Relaxed crystal structures

InO (I4/mmm), relaxed in HSE06:
{"group": "I4/mmm", "cell": {"a": 3.913, "c": 9.489}, "sites": [["In", "4e", 0, 0, 0.1462], ["O", "4d", 0, 0.5, 0.25]]}

In3SnO6 (R-3), relaxed in HSE06:
{"group": "R-3", "cell": {"a": 9.194, "c": 11.023}, "sites": [["In", "18f", 0.0393, 0.2642, 0.212], ["Sn", "3a", 0, 0, 0], ["Sn", "3b", 0, 0, 0.5], ["O", "18f", 0.0251, 0.1852, 0.8778], ["O", "18f", 0.029, 0.2101, 0.404]]}

In3O4 (Fd-3m), relaxed in HSE06:
{"group": "Fd-3m", "origin": 2, "cell": {"a": 9.25}, "sites": [["In", "8a", 0.125, 0.125, 0.125], ["In", "16d", 0.5, 0.5, 0.5], ["O", "32e", 0.2617, 0.2617, 0.2617]]}
